Relaxed surfaces of Sr2SnBi2 (Cmc21)

Miller indices refer to the conventional cell with roughly a = 4.5 Å, b = 21.6 Å, c = 7.1 Å. A slab's termination, or an adsorbate's site, needn't be the most stable one. Unless it was free, the lattice is the bulk crystal's, which may come from another functional.

A (001) slab (8 Bi, 4 Sn and 8 Sr atoms), relaxed in LDA with the first 10 atoms held:
20
Lattice="4.5527 0 0 -2.2764 10.5829 0 0 0 27.8355" pbc="T T F"
Sr 0 9.85 11.208
Sr 2.276 4.064 12.354
Bi 0 6.527 12.416
Bi 0 1.62 12.462
Sn 2.276 8.323 13.12
Sr 2.276 0.733 14.715
Bi 2.276 4.055 15.924
Sr 0 6.519 15.861
Bi 2.276 8.962 15.97
Sn 0 2.26 16.628
Sr 2.276 0.591 7.772
Bi 2.276 9.026 8.745
Bi 2.275 4.073 8.904
Sr -0.001 6.587 9.022
Sn -0.001 2.274 9.6
Sr 0 10.213 18.586
Sn 2.277 7.961 18.849
Sr 2.277 4.026 19.158
Bi 0 1.785 19.507
Bi 0 6.379 19.559

A (010) slab (8 Bi, 4 Sn and 8 Sr atoms), relaxed in LDA:
20
Lattice="4.5527 0 0 0 7.015 0 0 0 34.1117" pbc="T T F"
Bi 0 3.854 7.488
Sr 0 0.158 7.909
Sn 2.276 4.363 9.344
Bi 2.276 0.235 10.189
Sr 0 2.625 10.972
Sr 0 6.08 12.533
Bi 2.276 3.797 13.365
Sn 2.276 0.965 14.047
Bi 0 0.254 15.839
Sr 0 3.698 15.81
Sr 2.276 0.19 18.301
Bi 2.276 3.761 18.273
Sn 0 4.472 20.065
Bi 0 0.29 20.747
Sr 2.276 2.572 21.579
Sr 2.276 6.132 23.14
Bi 0 3.742 23.923
Sn 0 0.856 24.767
Sr 2.276 3.665 26.203
Bi 2.276 0.346 26.624

A (021) slab (12 Bi, 6 Sn and 12 Sr atoms), relaxed in LDA with the first 14 atoms held:
30
Lattice="4.5527 0 0 -2.2764 12.6968 0 0 0 31.6556" pbc="T T F"
Bi 2.276 10.336 12.007
Sr 0 3.6 12.134
Sr 0 7.681 12.261
Bi 2.276 1.581 13.547
Sr 0 10.841 14.375
Sn 2.276 7.466 14.7
Sn 0 0.474 15.126
Bi 0 5.58 15.105
Sr 2.276 3.492 16.413
Bi 2.276 9.573 16.721
Bi 0 1.515 17.854
Sr 0 7.475 17.981
Sr 0 11.557 18.108
Bi 2.276 5.457 19.394
Bi 0.003 9.144 8.008
Sr -0.001 5.774 8.405
Sn 2.271 3.295 8.619
Bi -0.01 1.69 9.423
Sn 2.279 8.546 9.712
Sr -0.003 11.999 10.257
Bi 2.276 5.611 10.806
Sr 2.277 2.071 20.211
Sn 2.274 11.51 20.623
Bi 0.001 9.573 20.928
Sn 0 4.492 21.043
Sr 2.275 7.38 22.074
Bi -0.006 0.957 22.804
Sr -0.006 11.505 23.492
Sr 2.273 3.402 23.726
Bi -0.003 5.734 23.752

A (150) slab (16 Bi, 8 Sn and 16 Sr atoms), relaxed in LDA:
40
Lattice="7.015 0 0 0 15.5417 0 0 0 25.7735" pbc="T T F"
Bi 3.889 11.177 7.844
Bi 0.669 14.495 8.03
Sr 2.402 8.265 8.142
Sr 4.101 14.394 8.109
Sn 0.982 11.579 8.179
Sn 4.517 5.554 8.275
Sr 0.153 2.293 8.426
Bi 3.759 2.654 8.442
Bi 0.32 5.717 8.514
Sr 5.93 8.924 8.942
Sr 2.411 4.569 10.973
Bi 3.811 7.749 11.13
Sn 4.375 1.83 11.237
Bi 0.275 11.032 11.164
Sr 3.679 11.155 11.241
Sr 0.104 14.386 11.291
Bi 3.582 14.497 11.392
Sn 0.912 8.158 11.551
Bi 0.231 2.188 11.66
Sr 5.977 5.439 11.887
Sr 2.47 1.229 13.887
Bi 3.739 4.481 14.114
Sn 4.42 14.052 14.223
Bi 0.075 7.713 14.382
Sn 0.868 4.839 14.536
Sr 3.612 7.824 14.483
Sr 0.171 11.055 14.533
Bi 3.783 11.178 14.609
Bi 0.303 14.461 14.643
Sr 5.918 2.099 14.801
Sr 2.423 13.286 16.832
Bi 3.828 0.952 17.259
Bi 0.252 4.015 17.332
Sr 3.66 4.376 17.347
Sn 1.009 1.114 17.499
Sn 4.49 10.631 17.595
Sr 5.909 13.945 17.632
Bi 4.176 7.715 17.743
Sr 0.593 7.816 17.665
Bi 0.381 11.033 17.929
